Relaxed crystal structures

Cu2Mo2S5 (P-3m1), relaxed in r2SCAN+rVV10:
{"group": "P-3m1", "cell": {"a": 3.292, "c": 15.303}, "sites": [["Cu", "2d", "1/3", "2/3", 0.0902], ["Mo", "2d", "1/3", "2/3", 0.3016], ["S", "1a", 0, 0, 0], ["S", "2d", "1/3", "2/3", 0.6], ["S", "2d", "1/3", "2/3", 0.799]]}

Cu2Mo2S5 (P312), relaxed in r2SCAN+rVV10:
{"group": "P312", "cell": {"a": 6.435, "c": 25.685}, "sites": [["Cu", "6l", 0.6727, 0.0004, 0.0222], ["S", "6l", 0.3134, 0.0002, 0.0712], ["Cu", "2g", 0, 0, 0.1151], ["Cu", "2h", "1/3", "2/3", 0.0721], ["Cu", "2i", "2/3", "1/3", 0.0735], ["S", "2g", 0, 0, 0.1997], ["S", "6l", 0.5017, 0.0002, 0.1995], ["Mo", "2h", "1/3", "2/3", 0.2595], ["Mo", "6l", 0.8332, 0.1681, 0.2595], ["S", "2g", 0, 0, 0.3191], ["S", "6l", 0.5005, -0.0001, 0.3196], ["S", "2h", "1/3", "2/3", 0.44], ["S", "6l", 0.8334, 0.1667, 0.44], ["Mo", "1b", 0, 0, 0.5], ["Mo", "3k", 0.5, 0.5, 0.5]]}

Cu2Mo2S5 (P21/c), relaxed in r2SCAN+rVV10:
{"group": "P2_1/a", "cell": {"a": 5.513, "b": 6.29, "c": 35.704, "beta": 89.02}, "sites": [["S", "4e", 0.2012, -0.057, 0.0337], ["S", "4e", 0.7818, -0.0044, 0.1115], ["Cu", "4e", -0.017, 0.2897, 0.1292], ["Cu", "4e", 0.2552, 0.2372, 0.0686], ["Cu", "4e", -0.0211, 0.7025, -0.0092], ["Cu", "4e", 1.0428, 0.5994, 0.065], ["S", "4e", 0.4473, 0.1275, 0.1944], ["S", "4e", 0.4513, 0.6276, 0.1948], ["Mo", "4e", 0.1108, 0.124, 0.2384], ["Mo", "4e", 0.1128, 0.6239, 0.2384], ["S", "4e", 0.4391, 0.1258, 0.282], ["S", "4e", 0.4401, 0.6261, 0.2822], ["S", "4e", 0.0989, 0.125, 0.3691], ["S", "4e", 0.0989, 0.625, 0.3691], ["Mo", "4e", 0.4268, 0.125, 0.4128], ["Mo", "4e", 0.4268, 0.625, 0.4128], ["S", "4e", 0.0893, 0.125, 0.4565], ["S", "4e", 0.0893, 0.625, 0.4565]]}

Cu2Mo2S5 (P-3), relaxed in r2SCAN+rVV10:
{"group": "P-3", "cell": {"a": 5.493, "c": 38.069}, "sites": [["Cu", "1a", 0, 0, 0], ["Cu", "2d", "1/3", "2/3", 0.0952], ["Cu", "3e", 0.5, 0, 0], ["Cu", "6g", 0.1715, 0.3442, 0.9025], ["Mo", "6g", 0, 0.3333, 0.4183], ["Mo", "6g", 0.0003, 0.3336, 0.7451], ["S", "2c", 0, 0, 0.0609], ["S", "2d", "1/3", "2/3", 0.037], ["S", "2d", "1/3", "2/3", 0.8632], ["S", "6g", 0.0002, 0.3333, 0.2958], ["S", "6g", 0, 0.3333, 0.5408], ["S", "6g", 0, 0.3333, 0.6226], ["S", "6g", 0.0013, 0.3334, 0.214]]}

Cu2Mo2S5 (C2/m), relaxed in r2SCAN+rVV10:
{"group": "C2/m", "cell": {"a": 14.246, "b": 3.211, "c": 8.652, "beta": 131.03}, "sites": [["S", "2a", 0, 0, 0], ["Mo", "4i", 0.8044, 0, 0.9355], ["S", "4i", 0.5906, 0, 0.7932], ["S", "4i", 0.7559, 0, 0.3368], ["Cu", "4i", 0.4046, 0, 0.4852]]}

Cu2Mo2S5 (P-1), relaxed in r2SCAN+rVV10:
{"group": "P-1", "cell": {"a": 6.346, "b": 6.357, "c": 34.974, "alpha": 87.93, "beta": 88.9, "gamma": 119.66}, "sites": [["S", "2i", 0.3143, 0.6381, 0.0008], ["Cu", "2i", 0.6847, 0.7166, 0.0256], ["Cu", "2i", 0.4697, 1.0066, 0.0361], ["Cu", "2i", 0.9116, 0.1542, 0.0092], ["Cu", "2i", 1.0152, 0.5706, 0.0485], ["Cu", "2i", 0.0858, -0.001, 0.0547], ["S", "2i", 0.3525, 0.9559, 0.0994], ["S", "2i", 1.046, 0.2753, 0.0894], ["S", "2i", 0.7313, 0.6412, 0.0916], ["Cu", "2i", 0.3802, 0.6278, 0.0913], ["Cu", "2i", 0.7041, 0.2822, 0.0971], ["Cu", "2i", 1.0093, 0.9445, 0.1266], ["S", "2i", 0.4999, 0.4367, 0.1886], ["S", "2i", 1.0009, 0.4384, 0.1885], ["S", "2i", 0.5026, 0.9369, 0.1889], ["S", "2i", 0.9999, 0.9369, 0.1887], ["Mo", "2i", 0.1557, 0.2569, 0.2331], ["Mo", "2i", 0.6556, 0.2556, 0.2332], ["Mo", "2i", 0.1566, 0.7553, 0.2332], ["Mo", "2i", 0.6541, 0.754, 0.2334], ["S", "2i", 0.4759, 0.4066, 0.2778], ["S", "2i", 0.9768, 0.4081, 0.2777], ["S", "2i", 0.4768, 0.9077, 0.2779], ["S", "2i", 0.9772, 0.908, 0.2775], ["S", "2i", 0.1196, 0.2105, 0.3666], ["S", "2i", 0.6196, 0.2106, 0.3666], ["S", "2i", 0.1196, 0.7105, 0.3666], ["S", "2i", 0.6197, 0.7105, 0.3666], ["Mo", "2i", 0.4408, 0.3627, 0.4111], ["Mo", "2i", 0.9408, 0.3627, 0.4111], ["Mo", "2i", 0.4408, 0.8627, 0.4111], ["Mo", "2i", 0.9408, 0.8627, 0.4111], ["S", "2i", 0.0955, 0.181, 0.4556], ["S", "2i", 0.5955, 0.181, 0.4555], ["S", "2i", 0.0955, 0.681, 0.4556], ["S", "2i", 0.5955, 0.681, 0.4555]]}

Cu2Mo2S5 (P21), relaxed in r2SCAN+rVV10:
{"group": "P2_1", "cell": {"a": 5.454, "b": 6.34, "c": 18.664, "beta": 92.87}, "sites": [["Cu", "2a", 0.2163, 0, 0.4931], ["Cu", "2a", 0.2314, 0.219, 0.3799], ["Cu", "2a", 0.2647, 0.7177, 0.5892], ["Cu", "2a", 0.2802, 0.4371, 0.4929], ["Mo", "2a", 0.1373, 0.2289, 0.8333], ["Mo", "2a", 0.1385, 0.7292, 0.8327], ["Mo", "2a", 0.3614, 0.4793, 0.1671], ["Mo", "2a", 0.3631, 0.9782, 0.1676], ["S", "2a", 0.0103, 0.9885, 0.5913], ["S", "2a", 0.1815, 0.2283, 0.0839], ["S", "2a", 0.1824, 0.7293, 0.0833], ["S", "2a", 0.2095, 0.7287, 0.2509], ["S", "2a", 0.2104, 0.2282, 0.2518], ["S", "2a", 0.2869, 0.4785, 0.7493], ["S", "2a", 0.2924, 0.9799, 0.7496], ["S", "2a", 0.3185, 0.4794, 0.9166], ["S", "2a", 0.3192, 0.9786, 0.9168], ["S", "2a", 0.479, 0.9475, 0.4093]]}
